Relaxed structures from a DFT study of these cases:
- the step along [001] on the (110) surface of MoSi2; C11b structure, unreconstructed, one layer high, from the vicinal (210) surface with terraces 6.8 Å wide
- the (210) surface of MoSi2; C11b structure, unreconstructed, vicinal to (110)

They can include metastable forms, forms that only their symmetry keeps from distorting, and reference structures, such as a clean host or a free molecule. Many lattices were held, and may come from another functional.

A slab (24 Mo and 48 Si atoms), relaxed in PBEsol:
72
Lattice="7.8221 0 0 0 7.1353 0 0 0 28.4" pbc="T T F"
Si 0.608 4.006 6.017
Si 3.304 4.006 6.017
Mo 5.867 3.991 6.133
Mo 1.956 6.038 6.819
Si 4.592 6.065 6.786
Si 7.141 6.065 6.786
Si 0.686 1.065 7.408
Si 3.225 1.065 7.408
Mo 5.867 1.063 7.48
Si 4.561 3.205 8.083
Si 7.172 3.205 8.083
Mo 1.956 3.214 8.15
Si 0.658 5.352 8.846
Si 3.253 5.352 8.846
Mo 5.867 5.343 8.914
Si 4.577 0.356 9.536
Si 7.156 0.356 9.536
Mo 1.956 0.356 9.592
Si 0.659 2.489 10.263
Si 3.252 2.489 10.263
Mo 5.867 2.493 10.274
Mo 1.956 4.627 10.995
Si 4.571 4.629 10.995
Si 7.162 4.629 10.995
Si 0.66 6.778 11.698
Si 3.251 6.778 11.698
Mo 5.867 6.78 11.717
Mo 1.956 1.785 12.426
Si 4.574 1.781 12.411
Si 7.159 1.781 12.411
Si 0.663 3.922 13.127
Si 3.248 3.922 13.127
Mo 5.867 3.92 13.13
Mo 1.956 6.062 13.843
Si 4.574 6.065 13.846
Si 7.159 6.065 13.846
Si 0.663 1.07 14.554
Si 3.248 1.07 14.554
Mo 5.867 1.073 14.557
Mo 1.956 3.216 15.27
Si 4.574 3.213 15.273
Si 7.159 3.213 15.273
Si 0.663 5.354 15.989
Si 3.248 5.354 15.989
Mo 5.867 5.35 15.974
Mo 1.956 0.355 16.683
Si 4.571 0.358 16.702
Si 7.162 0.358 16.702
Si 0.66 2.506 17.405
Si 3.251 2.506 17.405
Mo 5.867 2.508 17.405
Mo 1.956 4.642 18.126
Si 4.57 4.646 18.137
Si 7.163 4.646 18.137
Mo 5.867 6.78 18.808
Si 0.666 6.779 18.864
Si 3.245 6.779 18.864
Mo 1.956 1.793 19.486
Si 4.569 1.784 19.554
Si 7.164 1.784 19.554
Mo 5.867 3.921 20.25
Si 0.65 3.93 20.317
Si 3.261 3.93 20.317
Mo 1.956 6.073 20.92
Si 4.597 6.07 20.992
Si 7.136 6.07 20.992
Si 0.681 1.071 21.614
Si 3.23 1.071 21.614
Mo 5.867 1.097 21.581
Mo 1.956 3.144 22.267
Si 4.519 3.129 22.383
Si 7.215 3.129 22.383

A slab (17 Mo and 34 Si atoms), relaxed in PBEsol:
51
Lattice="7.8221 0 0 0 7.1353 0 0 0 23.4" pbc="T T F"
Si 2.562 4.364 6.018
Si 5.26 4.364 6.018
Mo 0 4.353 6.129
Si 1.274 6.425 6.786
Mo 3.911 6.399 6.813
Si 6.548 6.425 6.786
Si 2.641 1.425 7.408
Si 5.181 1.425 7.408
Mo 0 1.424 7.472
Si 1.306 3.568 8.083
Mo 3.911 3.574 8.144
Si 6.516 3.568 8.083
Si 2.614 5.711 8.847
Si 5.208 5.711 8.847
Mo 0 5.703 8.907
Si 1.29 0.717 9.534
Si 6.532 0.717 9.534
Mo 3.911 0.718 9.586
Mo 0 2.857 10.266
Si 2.614 2.852 10.265
Si 5.208 2.852 10.265
Si 1.296 4.991 11
Mo 3.911 4.985 10.985
Si 6.526 4.991 11
Mo 0 0 11.7
Si 2.61 0 11.7
Si 5.212 0 11.7
Si 1.296 2.145 12.4
Mo 3.911 2.15 12.415
Si 6.526 2.145 12.4
Mo 0 4.278 13.134
Si 2.614 4.284 13.135
Si 5.208 4.284 13.135
Mo 3.911 6.417 13.814
Si 1.29 6.418 13.866
Si 6.532 6.418 13.866
Mo 0 1.432 14.493
Si 2.614 1.424 14.553
Si 5.208 1.424 14.553
Si 1.306 3.567 15.317
Mo 3.911 3.561 15.256
Si 6.516 3.567 15.317
Mo 0 5.711 15.928
Si 2.641 5.71 15.992
Si 5.181 5.71 15.992
Si 1.274 0.711 16.614
Mo 3.911 0.736 16.587
Si 6.548 0.711 16.614
Mo 0 2.783 17.271
Si 2.562 2.771 17.382
Si 5.26 2.771 17.382
